Relaxed structures from a DFT study of a free-standing 0.84 nm thick (110) film of RhAl (Pm-3m); 4 atomic layers

They can include metastable forms, forms that only their symmetry keeps from distorting, and reference structures, such as a clean host or a free molecule. Many lattices were held, and may come from another functional.

A film (4 Al and 4 Rh atoms), relaxed in PBEsol:
8
Lattice="2.9774 0 0 0 4.2107 0 0 0 21.3" pbc="T T F"
Al 1.489 0 7.449
Rh 0 2.105 7.585
Rh 0 0 9.634
Al 1.489 2.105 9.584
Al 1.489 0 11.716
Rh 0 2.105 11.666
Rh 0 0 13.715
Al 1.489 2.105 13.851

A film (4 Al and 4 Rh atoms), relaxed in r2SCAN:
8
Lattice="2.9774 0 0 0 4.2107 0 0 0 21.3" pbc="T T F"
Al 1.489 0 7.455
Rh 0 2.105 7.572
Rh 0 0 9.633
Al 1.489 2.105 9.575
Al 1.489 0 11.725
Rh 0 2.105 11.667
Rh 0 0 13.728
Al 1.489 2.105 13.845
